Relaxed structures: CrAuF6

One point defect at a time was put into CrAuF6: Cr vacancy; Au vacancy; F interstitial. The perfect cell has 32 atoms. Its lattice was held, and the atoms relaxed.

CrAuF6 (R-3), spin-polarized, relaxed in PBEsol:
{"group": "R-3", "cell": {"a": 5.027, "c": 14.158}, "sites": [["Au", "3b", 0, 0, 0.5], ["Cr", "3a", 0, 0, 0], ["F", "18f", 0.0117, 0.3018, 0.9259]]}

A neutral Cr vacancy in CrAuF6 (R-3), 32-atom cell, spin-polarized, relaxed in r2SCAN:
{"group": "R-3", "cell": {"a": 9.962, "c": 13.968}, "sites": [["Au", "3b", 0, 0, 0.5], ["Au", "9d", 0, 0.5, 0.5], ["Cr", "9e", 0, 0.5, 0], ["F", "18f", 0.0001, 0.8238, 0.0946], ["F", "18f", 0.0079, 0.3197, 0.7381], ["F", "18f", 0.0154, 0.1657, 0.2783], ["F", "18f", 0.0338, 0.8267, 0.4277]]}

A neutral Cr vacancy in CrAuF6 (R-3), 32-atom cell, spin-polarized, relaxed in PBEsol:
{"group": "R-3", "cell": {"a": 10.055, "c": 14.158}, "sites": [["Au", "3b", 0, 0, 0.5], ["Au", "9d", 0, 0.5, 0.5], ["Cr", "9e", 0, 0.5, 0], ["F", "18f", 0.0014, 0.1725, 0.9009], ["F", "18f", 0.0148, 0.1628, 0.2888], ["F", "18f", 0.0149, 0.3132, 0.7322], ["F", "18f", 0.0504, 0.8241, 0.4326]]}

A neutral Cr vacancy in CrAuF6 (R-3), 32-atom cell, spin-polarized, relaxed in r2SCAN+rVV10:
{"group": "R-3", "cell": {"a": 9.831, "c": 13.913}, "sites": [["Au", "3b", 0, 0, 0.5], ["Au", "9d", 0, 0.5, 0.5], ["Cr", "9e", 0, 0.5, 0], ["F", "18f", 0.0002, 0.1726, 0.9067], ["F", "18f", 0.0019, 0.3236, 0.7419], ["F", "18f", 0.012, 0.1661, 0.2715], ["F", "18f", 0.022, 0.8242, 0.4222]]}

A neutral Au vacancy in CrAuF6 (R-3), 32-atom cell, spin-polarized, relaxed in r2SCAN:
{"group": "R-3", "cell": {"a": 9.962, "c": 13.968}, "sites": [["Au", "9d", 0, 0.5, 0.5], ["Cr", "3a", 0, 0, 0], ["Cr", "9e", 0, 0.5, 0], ["F", "18f", 0.0005, 0.3472, 0.0753], ["F", "18f", 0.0033, 0.8487, 0.0775], ["F", "18f", 0.0135, 0.1757, 0.2577], ["F", "18f", 0.0246, 0.8281, 0.4076]]}

A neutral Au vacancy in CrAuF6 (R-3), 32-atom cell, spin-polarized, relaxed in PBEsol:
{"group": "R-3", "cell": {"a": 10.055, "c": 14.158}, "sites": [["Au", "9d", 0, 0.5, 0.5], ["Cr", "3a", 0, 0, 0], ["Cr", "9e", 0, 0.5, 0], ["F", "18f", 0.0018, 0.6499, 0.9263], ["F", "18f", 0.0034, 0.8536, 0.0745], ["F", "18f", 0.0198, 0.1746, 0.2667], ["F", "18f", 0.0286, 0.8217, 0.4105]]}

A neutral Au vacancy in CrAuF6 (R-3), 32-atom cell, spin-polarized, relaxed in r2SCAN+rVV10:
{"group": "R-3", "cell": {"a": 9.831, "c": 13.913}, "sites": [["Au", "9d", 0, 0.5, 0.5], ["Cr", "3a", 0, 0, 0], ["Cr", "9e", 0, 0.5, 0], ["F", "18f", 0.0039, 0.3466, 0.0749], ["F", "18f", 0.008, 0.8496, 0.0778], ["F", "18f", 0.014, 0.1724, 0.257], ["F", "18f", 0.0218, 0.8258, 0.4083]]}

A neutral F interstitial in CrAuF6 (R-3), 32-atom cell, spin-polarized, relaxed in r2SCAN:
33
Lattice="0 5.7514 4.6561 -4.9808 -2.8757 4.6561 4.9808 -2.8757 4.6561" pbc="T T T"
Au 2.467 -1.386 2.418
F -1.105 1.215 3.078
F -0.66 -1.876 3.346
F 1.854 0.385 3.343
F -1.938 -0.284 4.838
Cr 2.406 1.494 4.753
Cr 0.103 -2.858 4.868
F -1.682 2.613 5.033
F 1.18 -1.508 5.226
F 3.289 0.084 5.533
F 3.426 -3.182 5.674
F -4.206 -1.577 5.68
F 0.725 1.235 5.728
F 0.812 4.449 5.795
F -0.975 -2.276 6.162
F -1.758 0.888 6.878
Au -2.367 4.153 7.006
Au -0.042 0.193 7.227
F 1.796 -0.185 7.806
F 1.27 -2.46 7.953
F 4.332 1.57 8.1
F -0.797 -4.471 8.262
F 1.237 2.308 8.282
F -3.325 2.909 8.254
F -0.883 -0.988 8.567
F -3.477 -0.037 8.558
Cr 2.462 -1.629 8.972
F -1.085 1.619 9.226
Cr -4.948 2.823 9.29
F 1.118 -1.442 10.291
F 0.912 1.548 10.679
F -1.998 -0.301 10.809
Au 0.05 -2.888 11.543

A neutral F interstitial in CrAuF6 (R-3), 32-atom cell, spin-polarized, relaxed in PBEsol (doubtful):
33
Lattice="0 5.805 4.7194 -5.0273 -2.9025 4.7194 5.0273 -2.9025 4.7194" pbc="T T T"
Au 2.503 -1.379 2.45
F -1.279 1.081 3.109
F 1.867 0.359 3.518
F -0.587 -1.826 3.571
Cr 2.456 1.508 4.846
Cr 0.131 -2.879 4.924
F -2.116 -0.298 4.953
F -1.69 2.547 5.016
F 1.2 -1.582 5.401
F 3.509 -3.14 5.616
F 3.304 0.136 5.655
F -4.319 -1.62 5.78
F 0.806 1.255 5.839
F 0.778 4.537 5.856
F -0.982 -2.344 6.196
F -1.742 0.915 6.945
Au -4.963 -0.025 7.045
Au -2.343 4.186 7.093
Au -0.035 0.209 7.343
F 1.794 -0.195 7.934
F 1.266 -2.49 8.036
F 4.429 1.602 8.247
F -0.736 -4.535 8.372
F 1.267 2.391 8.387
F -3.436 2.901 8.44
F -0.944 -1.037 8.641
F -3.45 -0.078 8.71
Cr 2.433 -1.68 9.061
F -1.053 1.685 9.247
Cr -4.99 2.864 9.416
F 1.154 -1.395 10.309
F 0.888 1.639 10.734
F -1.972 -0.268 10.883
